Relaxed crystal structures

CaTi5O11 (Pnma), relaxed in r2SCAN:
{"group": "Pnma", "cell": {"a": 12.047, "b": 17.791, "c": 3.767}, "sites": [["Ca", "4c", 0.1191, 0.25, 0.0066], ["Ti", "4c", 0.4067, 0.25, 0.9729], ["Ti", "8d", 0.0668, 0.0775, 0.5004], ["Ti", "8d", 0.2283, 0.5752, 0.5007], ["O", "4c", 0.4235, 0.25, 0.5015], ["O", "8d", 0.0456, 0.1779, 0.5013], ["O", "8d", 0.0793, 0.5452, 0.5003], ["O", "8d", 0.1063, 0.0765, 0.0007], ["O", "8d", 0.2097, 0.675, 0.4993], ["O", "8d", 0.2403, 0.0544, 0.5006]]}

CaZr5O11 (Cmcm), relaxed in r2SCAN:
{"group": "Cmcm", "cell": {"a": 4.007, "b": 12.985, "c": 18.999}, "sites": [["Ca", "4c", 0, 0.116, 0.25], ["Zr", "4c", 0, 0.4101, 0.25], ["Zr", "8f", 0, 0.2735, 0.0757], ["Zr", "8f", 0, 0.4327, 0.5779], ["O", "4c", 0, 0.9367, 0.25], ["O", "8f", 0, 0.1092, 0.0783], ["O", "8f", 0, 0.2618, 0.5524], ["O", "8f", 0, 0.2893, 0.1771], ["O", "8f", 0, 0.4214, 0.043], ["O", "8f", 0, 0.4509, 0.6802]]}

CaHf5O11 (Cmcm), relaxed in r2SCAN:
{"group": "Cmcm", "cell": {"a": 3.985, "b": 12.862, "c": 18.869}, "sites": [["Ca", "4c", 0, 0.1158, 0.25], ["Hf", "4c", 0, 0.41, 0.25], ["Hf", "8f", 0, 0.2729, 0.0755], ["Hf", "8f", 0, 0.4327, 0.5774], ["O", "4c", 0, 0.9352, 0.25], ["O", "8f", 0, 0.1085, 0.0772], ["O", "8f", 0, 0.2614, 0.5527], ["O", "8f", 0, 0.2896, 0.1768], ["O", "8f", 0, 0.4211, 0.0428], ["O", "8f", 0, 0.4522, 0.6798]]}

SrTi5O11 (Pnma), relaxed in r2SCAN:
{"group": "Pnma", "cell": {"a": 12.25, "b": 17.807, "c": 3.782}, "sites": [["Sr", "4c", 0.1226, 0.25, 0.0089], ["Ti", "4c", 0.4066, 0.25, 0.9672], ["Ti", "8d", 0.066, 0.0764, 0.5014], ["Ti", "8d", 0.2274, 0.5735, 0.5018], ["O", "4c", 0.4178, 0.25, 0.5006], ["O", "8d", 0.0384, 0.1759, 0.5039], ["O", "8d", 0.0787, 0.544, 0.5016], ["O", "8d", 0.1087, 0.0784, 0.0022], ["O", "8d", 0.2045, 0.6724, 0.4994], ["O", "8d", 0.2398, 0.0535, 0.5017]]}

SrZr5O11 (Cmcm), relaxed in r2SCAN:
{"group": "Cmcm", "cell": {"a": 4.017, "b": 13.124, "c": 19.051}, "sites": [["Sr", "4c", 0, 0.121, 0.25], ["Zr", "4c", 0, 0.4094, 0.25], ["Zr", "8f", 0, 0.2742, 0.0747], ["Zr", "8f", 0, 0.433, 0.5773], ["O", "4c", 0, 0.9309, 0.25], ["O", "8f", 0, 0.1108, 0.0795], ["O", "8f", 0, 0.2622, 0.552], ["O", "8f", 0, 0.2921, 0.1754], ["O", "8f", 0, 0.4217, 0.0425], ["O", "8f", 0, 0.4558, 0.6786]]}

MgTi5O11 (Pnma), relaxed in r2SCAN:
{"group": "Pnma", "cell": {"a": 11.782, "b": 17.831, "c": 3.741}, "sites": [["Mg", "4c", 0.1131, 0.25, 0.0301], ["Ti", "4c", 0.4059, 0.25, 0.9802], ["Ti", "8d", 0.0676, 0.0792, 0.4975], ["Ti", "8d", 0.2295, 0.5777, 0.4982], ["O", "4c", 0.434, 0.25, 0.5035], ["O", "8d", 0.0553, 0.1801, 0.4921], ["O", "8d", 0.0804, 0.5466, 0.4974], ["O", "8d", 0.1031, 0.0735, -0.0027], ["O", "8d", 0.217, 0.6786, 0.5007], ["O", "8d", 0.2412, 0.0561, 0.4979]]}

CaSn5O11 (Cmcm), relaxed in r2SCAN:
{"group": "Cmcm", "cell": {"a": 3.971, "b": 12.767, "c": 18.479}, "sites": [["Ca", "4c", 0, 0.1225, 0.25], ["Sn", "4c", 0, 0.4138, 0.25], ["Sn", "8f", 0, 0.2737, 0.0748], ["Sn", "8f", 0, 0.431, 0.576], ["O", "4c", 0, 0.937, 0.25], ["O", "8f", 0, 0.1114, 0.0757], ["O", "8f", 0, 0.2601, 0.5505], ["O", "8f", 0, 0.2881, 0.179], ["O", "8f", 0, 0.4207, 0.0391], ["O", "8f", 0, 0.4471, 0.6811]]}
